Relaxed structures: C2/m TiO(001) on P63/mmc Ru(0001)

4 cells of TiO(001) on 12 of Ru(0001), with [010] along [1-210]; the film is strained by +0.6% and −1.9% in the plane and +0.0% along its normal. The learned potential PET-MAD placed the film on the substrate, for up to three pairs of terminations. DFT then relaxed up to 6 Å on each side of the interface, with the rest of the substrate held and the rest of the film rigid, and the same atoms of each slab alone.

The interface (60 O, 72 Ru and 60 Ti atoms), relaxed in r2SCAN+rVV10:
192
Lattice="-4.0487 -7.0126 0 8.0975 -4.6751 0 0 0 43.2" pbc="T T F"
Ru 4.05 -10.131 7.479
Ru 0.001 -7.793 7.479
Ru 2.7 -7.793 7.479
Ru 5.399 -7.793 7.479
Ru -1.349 -5.455 7.479
Ru 1.35 -5.455 7.479
Ru 4.05 -5.455 7.479
Ru 6.749 -5.455 7.479
Ru 0.001 -3.118 7.479
Ru 2.7 -3.118 7.479
Ru 5.399 -3.118 7.479
Ru 1.35 -0.78 7.479
Ru 1.35 -8.571 9.531
Ru 4.049 -8.571 9.531
Ru -2.699 -6.233 9.531
Ru 0 -6.233 9.531
Ru 2.699 -6.233 9.531
Ru 5.399 -6.233 9.531
Ru -1.349 -3.896 9.531
Ru 1.35 -3.896 9.531
Ru 4.049 -3.896 9.531
Ru 6.748 -3.896 9.531
Ru 0 -1.558 9.531
Ru 2.699 -1.558 9.531
Ru 4.048 -10.13 11.683
Ru -0.001 -7.793 11.683
Ru 2.699 -7.793 11.683
Ru 5.398 -7.793 11.683
Ru -1.35 -5.455 11.683
Ru 1.349 -5.455 11.683
Ru 4.048 -5.455 11.683
Ru 6.747 -5.455 11.683
Ru -0.001 -3.118 11.683
Ru 2.699 -3.118 11.683
Ru 5.398 -3.118 11.683
Ru 1.349 -0.78 11.683
Ru -1.36 -8.563 13.837
Ru 1.339 -8.562 13.838
Ru 4.035 -8.569 13.837
Ru -2.714 -6.232 13.838
Ru 0.009 -6.226 13.824
Ru 2.689 -6.217 13.846
Ru 5.398 -6.222 13.832
Ru -1.36 -3.882 13.84
Ru 1.338 -3.904 13.832
Ru 4.029 -3.897 13.84
Ru 6.744 -3.911 13.823
Ru -0.022 -1.561 13.846
Ru 4.008 -10.124 15.93
Ru -0.027 -7.763 15.929
Ru 2.695 -7.772 15.944
Ru 5.365 -7.77 15.911
Ru -1.339 -5.464 15.92
Ru 2.661 -3.103 15.911
Ru 5.409 -3.125 15.919
Ru 1.328 -0.79 15.944
Ru 4.051 -5.464 15.968
Ru 6.739 -5.456 16.05
Ru 0.007 -3.118 15.968
Ru 1.345 -5.45 16.05
Ru 1.28 -8.559 17.968
Ru -2.747 -6.186 17.968
Ru -1.467 -3.923 17.975
Ru 4.011 -3.786 17.974
Ru -1.321 -8.553 18.094
Ru 4.045 -8.61 18.093
Ru 0 -6.23 18.074
Ru 2.711 -6.176 18.141
Ru 5.446 -6.232 18.105
Ru 1.369 -3.943 18.104
Ru 6.742 -3.901 18.073
Ru -0.048 -1.604 18.14
Ti 2.393 -8.061 20.086
Ti -2.629 -7.41 20.086
Ti 4.505 -4.638 20.126
Ti -0.489 -3.939 20.127
Ti 4.919 -9.405 20.36
Ti -0.203 -8.926 20.36
O 3.333 -6.288 20.363
O 0.355 -2.099 20.363
O 1.515 -9.871 20.58
O -1.503 -5.744 20.582
Ti 6.8 -5.87 21.009
Ti 1.724 -5.31 21.009
O 4.044 -11.18 21.269
O 6.046 -7.85 21.265
O 0.897 -7.282 21.269
O 3.062 -3.667 21.265
Ti 4.357 -6.93 22.041
Ti 1.421 -2.666 22.041
Ti 2.451 -10.282 22.176
Ti -0.679 -6.352 22.176
O 2.74 -5.907 22.904
O -0.274 -1.777 22.905
O 0.804 -9.441 23.097
Ti 1.899 -7.766 23.123
Ti -3.134 -7.132 23.124
O -2.23 -5.347 23.098
Ti 3.946 -4.231 23.081
Ti -1.122 -3.66 23.081
O 5.315 -7.368 23.935
Ti 6.22 -5.564 23.866
Ti 1.169 -4.962 23.866
O 2.278 -3.277 23.935
O 3.304 -10.863 23.988
Ti 4.278 -9.076 23.952
Ti -0.809 -8.538 23.952
O 0.251 -6.801 23.988
O 2.66 -8.151 24.896
O -2.425 -7.608 24.896
O 4.652 -4.684 24.88
O -0.382 -4.055 24.881
O 5.049 -9.554 25.805
O -0.012 -8.97 25.805
O 7.073 -6.048 25.805
O 2.012 -5.464 25.805
Ti 4.104 -11.333 25.874
Ti 6.128 -7.827 25.874
Ti 1.067 -7.242 25.874
Ti 3.092 -3.736 25.874
Ti 3.358 -8.624 26.674
Ti -1.703 -8.039 26.674
Ti 5.383 -5.117 26.674
Ti 0.322 -4.533 26.674
O 2.473 -10.42 26.789
O 4.497 -6.914 26.789
O -0.564 -6.33 26.789
O 1.46 -2.823 26.789
Ti 0.861 -9.481 27.658
Ti 2.885 -5.975 27.658
Ti -2.175 -5.39 27.658
Ti -0.151 -1.884 27.658
O 4.313 -9.119 28.528
O -0.748 -8.535 28.528
O 6.338 -5.613 28.528
O 1.277 -5.028 28.528
Ti 3.43 -10.916 28.636
Ti 5.455 -7.41 28.636
Ti 0.394 -6.826 28.636
Ti 2.418 -3.319 28.636
Ti 2.683 -8.214 29.446
Ti -2.378 -7.63 29.446
Ti 4.707 -4.708 29.446
Ti -0.354 -4.123 29.446
O 1.743 -9.995 29.512
O 3.768 -6.489 29.512
O -1.293 -5.904 29.512
O 0.731 -2.398 29.512
O 4.156 -11.381 30.437
O 6.18 -7.874 30.437
O 1.12 -7.29 30.437
O 3.144 -3.784 30.437
Ti 2.571 -10.474 31.387
O 3.494 -8.669 31.355
O -1.567 -8.085 31.355
Ti 4.595 -6.967 31.387
Ti -0.466 -6.383 31.387
O 5.518 -5.163 31.355
O 0.457 -4.578 31.355
Ti 1.558 -2.877 31.387
Ti 1.821 -7.704 32.239
Ti -3.24 -7.12 32.239
Ti 3.846 -4.198 32.239
Ti -1.215 -3.614 32.239
O 0.944 -9.535 32.316
O 2.968 -6.029 32.316
O -2.093 -5.444 32.316
O -0.069 -1.938 32.316
Ti 4.389 -9.192 33.194
Ti -0.672 -8.608 33.194
Ti 6.414 -5.686 33.194
Ti 1.353 -5.102 33.194
O 2.745 -8.236 34.091
O -2.316 -7.652 34.091
O 4.769 -4.73 34.091
O -0.291 -4.146 34.091
Ti 1.898 -10.084 34.269
Ti 3.922 -6.577 34.269
Ti -1.139 -5.993 34.269
Ti 0.885 -2.487 34.269
O 0.245 -9.133 34.979
O 2.269 -5.626 34.979
O -2.792 -5.042 34.979
O -0.767 -1.536 34.979
Ti 4.139 -11.378 35.073
Ti 6.164 -7.872 35.073
Ti 1.103 -7.287 35.073
Ti 3.127 -3.781 35.073
O 2.699 -10.552 35.831
O 4.724 -7.046 35.831
O -0.337 -6.462 35.831
O 1.687 -2.955 35.831

The strained slab of C2/m TiO(001) alone (60 O and 60 Ti atoms), relaxed in r2SCAN+rVV10:
120
Lattice="-4.0487 -7.0126 0 8.0975 -4.6751 0 0 0 28.8" pbc="T T F"
O 1.37 -9.772 6.604
O 3.394 -6.266 6.604
O -1.667 -5.681 6.605
O 0.357 -2.175 6.604
Ti 2.441 -8.053 6.767
Ti -2.62 -7.469 6.767
Ti 4.466 -4.547 6.767
Ti -0.595 -3.963 6.767
O 3.89 -11.227 7.588
Ti 4.881 -9.462 7.604
Ti -0.18 -8.877 7.604
O 5.914 -7.721 7.588
O 0.853 -7.136 7.588
Ti 6.905 -5.956 7.604
Ti 1.844 -5.371 7.604
O 2.878 -3.63 7.588
Ti 2.293 -10.305 8.477
Ti 4.317 -6.799 8.477
Ti -0.744 -6.215 8.477
Ti 1.281 -2.708 8.477
O 0.668 -9.367 9.436
Ti 1.898 -7.74 9.397
Ti -3.163 -7.155 9.397
O 2.692 -5.861 9.436
O -2.368 -5.276 9.436
Ti 3.922 -4.233 9.397
Ti -1.139 -3.649 9.397
O -0.344 -1.77 9.436
O 3.241 -10.852 10.308
Ti 4.094 -9.007 10.321
Ti -0.967 -8.422 10.321
O 5.265 -7.346 10.308
O 0.204 -6.761 10.308
Ti 6.119 -5.5 10.321
Ti 1.058 -4.916 10.321
O 2.229 -3.255 10.308
O 2.547 -8.12 11.275
O -2.513 -7.535 11.275
O 4.572 -4.614 11.275
O -0.49 -4.03 11.275
O 4.974 -9.518 12.191
O -0.087 -8.934 12.191
O 6.999 -6.012 12.191
O 1.938 -5.428 12.191
Ti 4.029 -11.297 12.261
Ti 6.054 -7.791 12.261
Ti 0.993 -7.207 12.261
Ti 3.017 -3.7 12.261
Ti 3.284 -8.588 13.06
Ti -1.777 -8.004 13.06
Ti 5.308 -5.082 13.06
Ti 0.247 -4.497 13.06
O 2.398 -10.384 13.175
O 4.422 -6.878 13.175
O -0.639 -6.294 13.175
O 1.386 -2.787 13.175
Ti 0.786 -9.445 14.045
Ti 2.811 -5.939 14.045
Ti -2.25 -5.354 14.045
Ti -0.226 -1.848 14.045
O 4.239 -9.083 14.915
O -0.822 -8.499 14.915
O 6.263 -5.577 14.915
O 1.202 -4.992 14.915
Ti 3.356 -10.88 15.022
Ti 5.38 -7.374 15.022
Ti 0.319 -6.79 15.022
Ti 2.344 -3.283 15.022
Ti 2.608 -8.178 15.832
Ti -2.453 -7.594 15.832
Ti 4.633 -4.672 15.832
Ti -0.428 -4.088 15.832
O 1.669 -9.959 15.898
O 3.693 -6.453 15.898
O -1.368 -5.868 15.898
O 0.656 -2.362 15.898
O 4.081 -11.345 16.823
O 6.106 -7.838 16.823
O 1.045 -7.254 16.823
O 3.069 -3.748 16.823
O 3.419 -8.633 17.741
O -1.642 -8.049 17.741
O 5.444 -5.127 17.741
O 0.383 -4.542 17.741
Ti 2.496 -10.438 17.773
Ti 4.52 -6.932 17.773
Ti -0.541 -6.347 17.773
Ti 1.484 -2.841 17.773
Ti 1.747 -7.668 18.625
Ti -3.314 -7.084 18.625
Ti 3.771 -4.162 18.625
Ti -1.29 -3.578 18.625
O 0.869 -9.499 18.703
O 2.893 -5.993 18.703
O -2.168 -5.409 18.703
O -0.143 -1.902 18.703
Ti 4.315 -9.156 19.581
Ti -0.746 -8.572 19.581
Ti 6.339 -5.65 19.581
Ti 1.278 -5.066 19.581
O 2.67 -8.2 20.478
O -2.39 -7.616 20.478
O 4.695 -4.694 20.478
O -0.366 -4.11 20.478
Ti 1.823 -10.048 20.655
Ti 3.847 -6.542 20.655
Ti -1.214 -5.957 20.655
Ti 0.811 -2.451 20.655
O 0.17 -9.097 21.366
O 2.194 -5.59 21.366
O -2.866 -5.006 21.366
O -0.842 -1.5 21.366
Ti 4.065 -11.342 21.46
Ti 6.089 -7.836 21.46
Ti 1.028 -7.251 21.46
Ti 3.052 -3.745 21.46
O 2.625 -10.516 22.217
O 4.649 -7.01 22.217
O -0.412 -6.426 22.217
O 1.612 -2.919 22.217

The interface (60 O, 72 Ru and 60 Ti atoms), relaxed in r2SCAN+rVV10:
192
Lattice="-4.0487 -7.0126 0 8.0975 -4.6751 0 0 0 43.2" pbc="T T F"
Ru 4.05 -10.131 7.563
Ru 0.001 -7.793 7.563
Ru 2.7 -7.793 7.563
Ru 5.399 -7.793 7.563
Ru -1.349 -5.455 7.563
Ru 1.35 -5.455 7.563
Ru 4.05 -5.455 7.563
Ru 6.749 -5.455 7.563
Ru 0.001 -3.118 7.563
Ru 2.7 -3.118 7.563
Ru 5.399 -3.118 7.563
Ru 1.35 -0.78 7.563
Ru 1.35 -8.571 9.615
Ru 4.049 -8.571 9.615
Ru -2.699 -6.233 9.615
Ru 0 -6.233 9.615
Ru 2.699 -6.233 9.615
Ru 5.399 -6.233 9.615
Ru -1.349 -3.896 9.615
Ru 1.35 -3.896 9.615
Ru 4.049 -3.896 9.615
Ru 6.748 -3.896 9.615
Ru 0 -1.558 9.615
Ru 2.699 -1.558 9.615
Ru 4.048 -10.13 11.767
Ru -0.001 -7.793 11.767
Ru 2.699 -7.793 11.767
Ru 5.398 -7.793 11.767
Ru -1.35 -5.455 11.767
Ru 1.349 -5.455 11.767
Ru 4.048 -5.455 11.767
Ru 6.747 -5.455 11.767
Ru -0.001 -3.118 11.767
Ru 2.699 -3.118 11.767
Ru 5.398 -3.118 11.767
Ru 1.349 -0.78 11.767
Ru 2.685 -10.894 13.916
Ru 1.341 -8.569 13.917
Ru 4.038 -8.566 13.93
Ru -2.71 -6.225 13.919
Ru -0.019 -6.224 13.915
Ru 2.691 -6.229 13.918
Ru 5.378 -6.23 13.916
Ru -1.364 -3.893 13.919
Ru 1.341 -3.888 13.922
Ru 4.035 -3.89 13.922
Ru -0.005 -1.557 13.915
Ru 2.686 -1.557 13.922
Ru -2.699 -7.787 16.048
Ru -0.007 -7.79 16.014
Ru 1.343 -5.452 16.015
Ru -1.363 -5.448 16.04
Ru 4.036 -5.444 16.047
Ru 6.735 -5.448 15.998
Ru -0.006 -3.121 16.049
Ru 5.382 -3.113 16.047
Ru 4.031 -10.13 16.061
Ru 2.698 -7.792 16.067
Ru 5.389 -7.779 16.06
Ru 2.684 -3.11 16.086
Ru 1.387 -8.559 18.116
Ru 4.024 -8.558 18.103
Ru -2.698 -6.269 18.123
Ru 2.705 -6.275 18.117
Ru -0.041 -6.211 18.092
Ru 5.371 -6.221 18.107
Ru -1.319 -3.881 18.123
Ru 1.324 -3.868 18.114
Ru 4.064 -3.906 18.127
Ru 6.723 -3.881 18.107
Ru 0.015 -1.569 18.065
Ru 2.662 -1.552 18.113
O 2.057 -7.408 20.035
O -2.911 -6.654 20.154
O 4.054 -3.894 20.175
O -1.087 -3.494 20.152
Ti 3.484 -10.601 20.448
Ti 5.529 -7.058 20.448
Ti 0.465 -6.496 20.423
Ti 2.446 -2.964 20.427
O 4.456 -8.8 20.919
O -0.537 -8.237 20.98
O 6.576 -5.35 21.007
O 1.471 -4.756 20.979
Ti 2.838 -7.867 21.665
Ti -2.183 -7.302 21.688
Ti 4.916 -4.391 21.681
Ti -0.162 -3.799 21.686
O 2.067 -9.755 21.805
O 4.088 -6.253 21.806
O -0.938 -5.686 21.848
O 1.034 -2.149 21.789
Ti -2.651 -4.697 22.644
Ti 0.387 -8.82 22.686
Ti 2.439 -5.265 22.685
Ti -0.598 -1.206 22.716
O 3.808 -8.425 23.504
O -1.239 -7.855 23.535
O 5.856 -4.933 23.542
O 0.791 -4.339 23.534
Ti 3.024 -10.305 23.641
Ti 5.045 -6.806 23.641
Ti -0.006 -6.223 23.642
Ti 2.006 -2.71 23.646
Ti 2.198 -7.495 24.448
Ti 4.231 -3.994 24.45
O 1.342 -9.334 24.509
Ti -2.855 -6.903 24.45
O 3.361 -5.835 24.509
O -1.701 -5.245 24.494
Ti -0.842 -3.415 24.45
O 0.329 -1.742 24.521
O 3.69 -10.701 25.438
O 5.715 -7.195 25.438
O 0.654 -6.611 25.438
O 2.678 -3.104 25.438
Ti 2.121 -9.778 26.434
O 3.066 -7.999 26.365
O -1.995 -7.415 26.365
Ti 4.145 -6.272 26.434
Ti -0.915 -5.687 26.434
O 5.09 -4.493 26.365
O 0.029 -3.909 26.365
Ti 1.109 -2.181 26.434
Ti 1.375 -7.069 27.234
Ti -3.686 -6.484 27.234
Ti 3.4 -3.562 27.234
Ti -1.661 -2.978 27.234
O 0.49 -8.865 27.349
O 2.514 -5.359 27.349
O -2.547 -4.775 27.349
O -0.523 -1.268 27.349
Ti 3.939 -8.51 28.218
Ti -1.122 -7.926 28.218
Ti 5.963 -5.004 28.218
Ti 0.902 -4.42 28.218
O 2.33 -7.564 29.088
O -2.731 -6.98 29.088
O 4.354 -4.058 29.088
O -0.706 -3.473 29.088
Ti 1.447 -9.361 29.196
Ti 3.472 -5.855 29.196
Ti -1.589 -5.271 29.196
Ti 0.435 -1.764 29.196
Ti 3.737 -10.75 30.006
Ti 5.761 -7.243 30.006
Ti 0.7 -6.659 30.006
Ti 2.724 -3.153 30.006
O 4.821 -9.024 30.072
O -0.24 -8.44 30.072
O 6.846 -5.518 30.072
O 1.785 -4.934 30.072
O 2.17 -9.827 30.993
O 4.194 -6.321 30.993
O -0.867 -5.736 30.993
O 1.158 -2.23 30.993
Ti 0.589 -8.923 31.93
O 1.52 -7.121 31.907
O -3.541 -6.537 31.907
Ti 2.614 -5.417 31.93
Ti -2.447 -4.832 31.93
O 3.545 -3.615 31.907
O -1.516 -3.031 31.907
Ti -0.423 -1.326 31.93
Ti 2.903 -10.257 32.827
O 3.99 -8.547 32.802
O -1.071 -7.963 32.802
Ti 4.927 -6.751 32.827
Ti -0.134 -6.167 32.827
O 6.014 -5.041 32.802
O 0.953 -4.456 32.802
Ti 1.891 -2.66 32.827
Ti 2.371 -7.617 33.806
Ti -2.69 -7.033 33.806
Ti 4.395 -4.111 33.806
Ti -0.666 -3.526 33.806
Ti 4.788 -9.009 34.631
Ti -0.273 -8.425 34.631
Ti 6.812 -5.503 34.631
Ti 1.752 -4.918 34.631
O 3.817 -10.785 34.716
O 5.842 -7.278 34.716
O 0.781 -6.694 34.716
O 2.805 -3.188 34.716
Ti 2.235 -9.868 35.474
Ti 4.26 -6.361 35.474
Ti -0.801 -5.777 35.474
Ti 1.223 -2.271 35.474
O 3.245 -8.117 35.679
O -1.816 -7.532 35.679
O 5.269 -4.611 35.679
O 0.209 -4.026 35.679

The strained slab of C2/m TiO(001) alone (60 O and 60 Ti atoms), relaxed in r2SCAN+rVV10:
120
Lattice="-4.0487 -7.0126 0 8.0975 -4.6751 0 0 0 28.8" pbc="T T F"
O 1.942 -7.347 6.641
O -3.119 -6.762 6.641
O 3.966 -3.841 6.641
O -1.095 -3.256 6.641
Ti 3.51 -10.591 7.329
Ti 5.534 -7.084 7.329
Ti 0.474 -6.5 7.328
Ti 2.498 -2.994 7.328
O 4.415 -8.775 7.417
O -0.646 -8.191 7.417
O 6.439 -5.269 7.417
O 1.379 -4.685 7.417
Ti 2.782 -7.833 8.158
Ti -2.278 -7.249 8.157
Ti 4.806 -4.327 8.158
Ti -0.254 -3.742 8.157
O 1.966 -9.699 8.362
O 3.99 -6.193 8.362
O -1.07 -5.609 8.362
O 0.954 -2.102 8.362
Ti 5.37 -9.326 9.212
Ti 0.309 -8.742 9.212
Ti 7.394 -5.82 9.212
Ti 2.333 -5.236 9.212
O 3.732 -8.38 10.055
O -1.329 -7.796 10.054
O 5.756 -4.874 10.055
O 0.695 -4.29 10.054
Ti 2.952 -10.268 10.16
Ti 4.977 -6.762 10.16
Ti -0.084 -6.177 10.16
Ti 1.94 -2.671 10.16
O 1.269 -9.296 11.041
Ti 2.141 -7.462 11.02
Ti -2.92 -6.877 11.02
O 3.294 -5.79 11.041
O -1.767 -5.206 11.041
Ti 4.165 -3.955 11.02
Ti -0.896 -3.371 11.02
O 0.257 -1.7 11.041
O 3.63 -10.666 11.974
O 5.655 -7.16 11.974
O 0.594 -6.575 11.974
O 2.618 -3.069 11.974
O 3.006 -7.964 12.901
O -2.055 -7.379 12.901
O 5.03 -4.457 12.901
O -0.03 -3.873 12.901
Ti 2.061 -9.743 12.971
Ti 4.085 -6.236 12.971
Ti -0.975 -5.652 12.971
Ti 1.049 -2.146 12.971
Ti 4.352 -11.124 13.77
Ti 6.376 -7.617 13.77
Ti 1.315 -7.033 13.77
Ti 3.34 -3.527 13.77
O 0.43 -8.83 13.885
O 2.454 -5.323 13.885
O -2.607 -4.739 13.885
O -0.583 -1.233 13.885
Ti 3.879 -8.475 14.755
Ti -1.182 -7.89 14.755
Ti 5.904 -4.968 14.755
Ti 0.843 -4.384 14.755
O 2.27 -7.528 15.624
O -2.791 -6.944 15.624
O 4.295 -4.022 15.624
O -0.766 -3.438 15.624
Ti 1.388 -9.326 15.732
Ti 3.412 -5.819 15.732
Ti -1.649 -5.235 15.732
Ti 0.375 -1.729 15.732
Ti 3.677 -10.714 16.542
Ti 5.701 -7.208 16.542
Ti 0.64 -6.623 16.542
Ti 2.664 -3.117 16.542
O 4.761 -8.989 16.608
O -0.3 -8.404 16.608
O 6.786 -5.482 16.608
O 1.725 -4.898 16.608
O 2.11 -9.791 17.529
O 4.134 -6.285 17.529
O -0.927 -5.701 17.529
O 1.098 -2.194 17.529
O 1.46 -7.086 18.443
O -3.601 -6.501 18.443
O 3.485 -3.579 18.443
O -1.576 -2.995 18.443
Ti 0.529 -8.887 18.467
Ti 2.554 -5.381 18.467
Ti -2.507 -4.797 18.467
Ti -0.483 -1.29 18.467
O 3.93 -8.511 19.338
O -1.131 -7.927 19.338
O 5.954 -5.005 19.338
O 0.893 -4.421 19.338
Ti 2.843 -10.222 19.363
Ti 4.867 -6.715 19.363
Ti -0.193 -6.131 19.363
Ti 1.831 -2.625 19.363
Ti 2.311 -7.582 20.342
Ti -2.75 -6.997 20.342
Ti 4.335 -4.075 20.342
Ti -0.726 -3.491 20.342
Ti 4.728 -8.974 21.167
Ti -0.333 -8.389 21.167
Ti 6.753 -5.467 21.167
Ti 1.692 -4.883 21.167
O 3.758 -10.749 21.253
O 5.782 -7.243 21.253
O 0.721 -6.658 21.253
O 2.745 -3.152 21.253
Ti 2.176 -9.832 22.01
Ti 4.2 -6.326 22.01
Ti -0.861 -5.741 22.01
Ti 1.163 -2.235 22.01
O 3.185 -8.081 22.216
O -1.876 -7.497 22.216
O 5.21 -4.575 22.216
O 0.149 -3.991 22.216
